Relaxed surfaces of GdInO3 (P63cm)

Miller indices refer to the conventional cell with roughly a = 6.3 Å, c = 12.3 Å. A slab's termination, or an adsorbate's site, needn't be the most stable one. Unless it was free, the lattice is the bulk crystal's, which may come from another functional.

A (11-20) slab with NH3 added as an adsorbate (18 Gd, 3 H, 18 In, 1 N and 54 O atoms, net moment 42 μB), relaxed in r2SCAN with the first 30 atoms held:
94
Lattice="11.0121 0 0 0 12.3444 0 0 0 24.1986" pbc="T T F"
O 11.009 1.415 6.51
O 3.539 5.295 6.644
O 7.467 5.296 6.644
O 3.781 1.284 6.698
O 7.224 1.284 6.697
In 3.666 3.295 6.838
In 7.34 3.295 6.839
In 11.009 3.42 6.829
O 11.009 5.42 6.786
Gd 5.503 0.047 7.715
Gd 1.8 0.57 7.739
Gd 9.206 0.57 7.739
Gd 1.86 6.565 7.731
Gd 9.145 6.566 7.732
O 1.836 8.959 7.664
O 9.169 8.96 7.665
O 5.503 10.049 7.704
Gd 5.503 6.012 7.781
O 1.825 3.048 7.876
O 9.18 3.048 7.876
O 5.503 3.608 7.887
O 11.009 11.601 8.436
In 3.662 9.498 8.532
In 7.343 9.498 8.533
In 11.009 9.461 8.518
O 3.883 7.344 8.623
O 7.123 7.344 8.623
O 3.439 11.63 8.77
O 7.565 11.63 8.77
O 11.009 7.3 8.921
O 5.503 1.206 9.644
O 1.994 5.418 9.731
O 9.008 5.415 9.729
O 1.665 1.238 9.894
O 9.335 1.234 9.895
In 1.83 3.345 9.978
In 5.499 3.304 9.992
In 9.171 3.341 9.975
O 5.501 5.388 10.009
O 3.663 9.171 10.715
O 7.347 9.172 10.72
O 11.008 9.877 10.703
Gd 3.661 6.607 10.842
Gd 11.006 12.307 10.837
Gd 3.658 0.439 10.853
Gd 7.344 0.428 10.852
Gd 10.998 6.145 10.871
Gd 7.353 6.612 10.855
O 3.657 2.991 10.989
O 7.343 2.986 10.983
O 11.004 3.701 10.999
In 1.832 9.517 11.716
In 5.504 9.479 11.707
In 9.18 9.494 11.738
O 5.5 11.568 11.696
O 1.671 7.411 11.804
O 9.335 7.4 11.808
O 1.992 11.596 11.971
O 9.01 11.577 11.973
O 5.5 7.381 12.059
O 10.996 1.13 12.782
O 7.548 5.445 12.932
O 3.44 5.452 12.934
O 3.878 1.172 13.083
O 7.129 1.169 13.083
In 3.657 3.324 13.177
In 7.333 3.319 13.16
In 11.01 3.282 13.173
O 0.01 5.418 13.267
O 1.826 9.23 13.819
O 5.495 9.791 13.811
O 9.18 9.223 13.85
Gd 5.496 12.187 13.92
Gd 1.856 0.388 13.971
Gd 9.142 0.366 13.969
O 1.831 2.778 14.05
O 5.499 3.864 14.021
Gd 5.495 6.218 13.981
Gd 1.797 6.746 13.954
Gd 9.191 6.706 14.043
O 9.166 2.776 14.076
In 3.663 9.469 14.86
In 7.33 9.474 14.861
In 0.002 9.593 14.876
O 11.01 11.595 14.925
O 3.774 7.458 15.005
O 7.184 7.471 15.016
O 3.535 11.47 15.064
O 7.456 11.474 15.069
O 0.021 7.594 15.213
H 9.165 4.053 15.501
N 9.133 4.981 15.946
H 9.952 5.09 16.533
H 8.325 5.019 16.555

A (11-20) slab with NH3 added as an adsorbate (18 Gd, 3 H, 18 In, 1 N and 54 O atoms, net moment 42 μB), relaxed in r2SCAN with the first 30 atoms held:
94
Lattice="11.0121 0 0 0 12.3444 0 0 0 24.1986" pbc="T T F"
O 11.009 1.415 6.51
O 3.539 5.295 6.644
O 7.467 5.296 6.644
O 3.781 1.284 6.698
O 7.224 1.284 6.697
In 3.666 3.295 6.838
In 7.34 3.295 6.839
In 11.009 3.42 6.829
O 11.009 5.42 6.786
Gd 5.503 0.047 7.715
Gd 1.8 0.57 7.739
Gd 9.206 0.57 7.739
Gd 1.86 6.565 7.731
Gd 9.145 6.566 7.732
O 1.836 8.959 7.664
O 9.169 8.96 7.665
O 5.503 10.049 7.704
Gd 5.503 6.012 7.781
O 1.825 3.048 7.876
O 9.18 3.048 7.876
O 5.503 3.608 7.887
O 11.009 11.601 8.436
In 3.662 9.498 8.532
In 7.343 9.498 8.533
In 11.009 9.461 8.518
O 3.883 7.344 8.623
O 7.123 7.344 8.623
O 3.439 11.63 8.77
O 7.565 11.63 8.77
O 11.009 7.3 8.921
O 5.503 1.21 9.641
O 1.997 5.418 9.731
O 9.008 5.418 9.731
O 1.67 1.237 9.895
O 9.336 1.237 9.895
In 1.831 3.341 9.98
In 5.503 3.304 9.99
In 9.174 3.341 9.98
O 5.503 5.393 10.01
O 3.663 9.164 10.721
O 7.343 9.164 10.721
O 11.009 9.872 10.7
Gd 3.664 6.615 10.845
Gd 7.341 6.615 10.845
Gd 11.009 12.312 10.836
Gd 3.671 0.427 10.864
Gd 7.334 0.427 10.864
Gd 11.009 6.136 10.859
O 3.663 3.001 10.988
O 7.343 3.001 10.988
O 11.009 3.705 11.005
In 1.831 9.511 11.72
In 5.503 9.496 11.729
In 9.175 9.511 11.72
O 5.503 11.57 11.688
O 1.67 7.402 11.809
O 9.336 7.402 11.809
O 1.989 11.587 11.972
O 9.016 11.587 11.972
O 5.503 7.391 12.069
O 11.009 1.136 12.78
O 3.454 5.453 12.937
O 7.552 5.453 12.937
O 3.871 1.177 13.079
O 7.135 1.177 13.079
In 3.657 3.326 13.165
In 7.349 3.326 13.165
In 11.009 3.288 13.194
O 11.009 5.428 13.27
O 1.821 9.208 13.822
O 9.185 9.208 13.822
O 5.503 9.796 13.842
Gd 1.857 0.388 13.965
Gd 9.148 0.388 13.965
Gd 5.503 6.231 13.991
Gd 1.799 6.739 13.963
Gd 9.207 6.739 13.963
Gd 5.503 12.231 14.01
O 1.837 2.796 14.061
O 9.169 2.796 14.061
O 5.503 3.863 14.057
In 3.659 9.466 14.863
In 7.347 9.466 14.863
In 11.009 9.589 14.871
O 11.009 11.588 14.916
O 3.779 7.453 15.012
O 7.227 7.453 15.012
O 3.498 11.459 15.08
O 7.508 11.459 15.08
O 11.009 7.583 15.197
H 5.505 2.533 15.483
N 5.507 1.605 15.926
H 4.694 1.535 16.528
H 6.324 1.535 16.521

A (11-20) slab (18 Gd, 18 In and 54 O atoms, net moment 42 μB), relaxed in RPBE:
90
Lattice="11.2153 0 0 0 12.5478 0 0 0 24.3455" pbc="T T F"
O 0 1.436 7.755
O 3.847 1.306 7.939
O 7.368 1.306 7.939
O 3.615 5.389 7.888
O 7.601 5.389 7.888
O 0 5.509 8.025
In 3.736 3.353 8.074
In 7.48 3.353 8.074
In 0 3.476 8.062
O 1.874 9.085 8.912
O 9.342 9.085 8.912
Gd 5.608 0.062 8.985
Gd 1.836 0.593 9.011
Gd 9.38 0.593 9.011
Gd 1.9 6.659 9.008
Gd 9.315 6.659 9.008
O 5.608 10.233 8.95
O 1.862 3.092 9.143
O 9.353 3.092 9.143
Gd 5.608 6.107 9.061
O 5.608 3.679 9.154
O 0 11.801 9.687
In 0 9.62 9.77
In 3.732 9.655 9.792
In 7.484 9.655 9.792
O 3.953 7.45 9.902
O 7.262 7.45 9.902
O 3.507 11.834 10.036
O 7.708 11.834 10.036
O 0 7.4 10.199
O 5.608 1.21 10.95
O 2.037 5.518 11.042
O 9.179 5.518 11.042
O 1.705 1.249 11.2
O 9.51 1.249 11.2
In 1.869 3.4 11.282
In 5.608 3.355 11.294
In 9.346 3.4 11.282
O 5.608 5.483 11.314
O 3.732 9.309 12.033
O 7.483 9.309 12.033
O 0 10.058 12.017
Gd 3.732 0.439 12.176
Gd 7.483 0.439 12.176
Gd 0 6.256 12.176
Gd 3.732 6.713 12.169
Gd 7.483 6.713 12.169
Gd 0 12.53 12.17
O 3.732 3.035 12.312
O 7.483 3.035 12.312
O 0 3.784 12.329
O 5.608 11.757 13.031
O 1.705 7.523 13.145
O 9.51 7.523 13.145
In 5.608 9.629 13.052
In 1.869 9.674 13.063
In 9.346 9.674 13.063
O 2.037 11.792 13.304
O 9.179 11.792 13.304
O 5.608 7.484 13.395
O 0 1.126 14.147
O 3.507 5.56 14.309
O 7.708 5.56 14.309
O 3.953 1.176 14.444
O 7.262 1.176 14.444
In 0 3.346 14.576
In 3.732 3.382 14.554
In 7.484 3.382 14.554
O 0 5.527 14.658
O 1.862 9.366 15.202
O 9.353 9.366 15.202
O 5.608 9.953 15.192
Gd 1.9 0.385 15.337
Gd 9.315 0.385 15.337
Gd 1.836 6.866 15.334
Gd 9.38 6.866 15.334
Gd 5.608 12.381 15.284
O 1.874 2.811 15.434
O 9.342 2.811 15.434
O 5.608 3.959 15.395
Gd 5.608 6.336 15.36
In 3.736 9.627 16.272
In 7.48 9.627 16.272
In 0 9.75 16.283
O 0 11.783 16.32
O 3.847 7.58 16.406
O 7.368 7.58 16.406
O 3.615 11.663 16.458
O 7.601 11.663 16.458
O 0 7.71 16.591

A (11-20) slab with H added as an adsorbate (18 Gd, 1 H, 18 In and 54 O atoms, net moment 42 μB), relaxed in RPBE with the first 57 atoms held:
91
Lattice="11.2153 0 0 0 12.5478 0 0 0 24.3455" pbc="T T F"
O 0 1.436 6.505
O 3.615 5.389 6.638
O 7.601 5.389 6.638
O 3.847 1.306 6.689
O 7.368 1.306 6.689
In 3.736 3.353 6.824
In 7.48 3.353 6.824
In 0 3.476 6.812
O 0 5.509 6.775
Gd 5.608 0.062 7.735
O 1.874 9.085 7.662
O 9.342 9.085 7.662
O 5.608 10.233 7.7
Gd 1.836 0.593 7.761
Gd 9.38 0.593 7.761
Gd 5.608 6.107 7.811
Gd 1.9 6.659 7.758
Gd 9.315 6.659 7.758
O 1.862 3.092 7.893
O 9.353 3.092 7.893
O 5.608 3.679 7.904
O 0 11.801 8.437
In 0 9.62 8.52
In 3.732 9.655 8.542
In 7.484 9.655 8.542
O 3.953 7.45 8.652
O 7.262 7.45 8.652
O 3.507 11.834 8.786
O 7.708 11.834 8.786
O 0 7.4 8.949
O 5.608 1.21 9.7
O 2.037 5.518 9.792
O 9.179 5.518 9.792
O 1.705 1.249 9.95
O 9.51 1.249 9.95
In 1.869 3.4 10.032
In 5.608 3.355 10.044
In 9.346 3.4 10.032
O 5.608 5.483 10.064
O 3.732 9.309 10.783
O 7.483 9.309 10.783
O 0 10.058 10.767
Gd 3.732 0.439 10.926
Gd 7.483 0.439 10.926
Gd 0 6.256 10.926
Gd 3.732 6.713 10.919
Gd 7.483 6.713 10.919
Gd 0 12.53 10.92
O 3.732 3.035 11.062
O 7.483 3.035 11.062
O 0 3.784 11.079
In 5.608 9.629 11.802
In 1.869 9.674 11.813
In 9.346 9.674 11.813
O 5.608 11.757 11.781
O 1.705 7.523 11.895
O 9.51 7.523 11.895
O 2.003 11.823 12.077
O 9.176 11.792 12.065
O 5.616 7.466 12.159
O 11.112 1.212 12.924
O 3.49 5.54 13.05
O 7.743 5.494 13.065
O 3.978 1.182 13.185
O 7.339 1.229 13.236
In 0.105 3.345 13.281
In 3.733 3.378 13.304
In 7.38 3.385 13.264
O 11.206 5.474 13.435
O 1.875 9.373 13.965
O 9.348 9.406 13.973
O 5.604 9.945 13.954
Gd 5.603 12.372 14.042
Gd 9.316 0.222 14.116
Gd 1.922 0.369 14.111
Gd 5.586 6.348 14.132
Gd 1.849 6.869 14.087
Gd 9.379 6.884 14.079
O 1.903 2.779 14.231
O 5.579 3.961 14.207
O 9.352 2.906 14.455
O 7.377 7.523 15.142
In 3.74 9.628 15.062
In 7.46 9.6 15.067
In 0.016 9.722 15.067
O 0.016 11.786 15.059
O 3.844 7.544 15.151
O 3.628 11.705 15.188
O 7.588 11.67 15.211
H 9.356 3.353 15.319
O 11.211 7.654 15.322

A (11-20) slab with H added as an adsorbate (18 Gd, 1 H, 18 In and 54 O atoms, net moment 42 μB), relaxed in RPBE with the first 57 atoms held:
91
Lattice="11.2153 0 0 0 12.5478 0 0 0 24.3455" pbc="T T F"
O 0 1.436 6.505
O 3.615 5.389 6.638
O 7.601 5.389 6.638
O 3.847 1.306 6.689
O 7.368 1.306 6.689
In 3.736 3.353 6.824
In 7.48 3.353 6.824
In 0 3.476 6.812
O 0 5.509 6.775
Gd 5.608 0.062 7.735
O 1.874 9.085 7.662
O 9.342 9.085 7.662
O 5.608 10.233 7.7
Gd 1.836 0.593 7.761
Gd 9.38 0.593 7.761
Gd 5.608 6.107 7.811
Gd 1.9 6.659 7.758
Gd 9.315 6.659 7.758
O 1.862 3.092 7.893
O 9.353 3.092 7.893
O 5.608 3.679 7.904
O 0 11.801 8.437
In 0 9.62 8.52
In 3.732 9.655 8.542
In 7.484 9.655 8.542
O 3.953 7.45 8.652
O 7.262 7.45 8.652
O 3.507 11.834 8.786
O 7.708 11.834 8.786
O 0 7.4 8.949
O 5.608 1.21 9.7
O 2.037 5.518 9.792
O 9.179 5.518 9.792
O 1.705 1.249 9.95
O 9.51 1.249 9.95
In 1.869 3.4 10.032
In 5.608 3.355 10.044
In 9.346 3.4 10.032
O 5.608 5.483 10.064
O 3.732 9.309 10.783
O 7.483 9.309 10.783
O 0 10.058 10.767
Gd 3.732 0.439 10.926
Gd 7.483 0.439 10.926
Gd 0 6.256 10.926
Gd 3.732 6.713 10.919
Gd 7.483 6.713 10.919
Gd 0 12.53 10.92
O 3.732 3.035 11.062
O 7.483 3.035 11.062
O 0 3.784 11.079
In 5.608 9.629 11.802
In 1.869 9.674 11.813
In 9.346 9.674 11.813
O 5.608 11.757 11.781
O 1.705 7.523 11.895
O 9.51 7.523 11.895
O 2.03 11.794 12.059
O 9.166 11.801 12.068
O 5.568 7.418 12.196
H 2.19 5.072 12.657
O 11.204 1.131 12.893
O 3.096 5.323 12.927
O 7.746 5.571 13.085
O 3.972 1.115 13.198
O 7.229 1.211 13.209
In 3.772 3.219 13.34
In 11.213 3.318 13.335
In 7.477 3.395 13.284
O 0.061 5.528 13.415
O 1.838 9.41 13.992
O 9.357 9.359 13.967
O 5.646 9.887 13.961
Gd 5.628 12.332 14.045
Gd 1.882 0.338 14.106
Gd 9.302 0.411 14.094
O 5.556 4.075 14.057
Gd 9.409 6.868 14.083
O 1.879 2.751 14.195
O 9.329 2.838 14.193
Gd 5.763 6.427 14.211
Gd 1.754 7.019 14.19
O 3.846 7.494 15.064
In 3.761 9.613 15.064
In 7.517 9.648 15.092
In 11.177 9.802 15.094
O 11.195 11.844 15.101
O 7.43 7.546 15.208
O 3.637 11.674 15.202
O 7.614 11.709 15.21
O 11.2 7.726 15.394
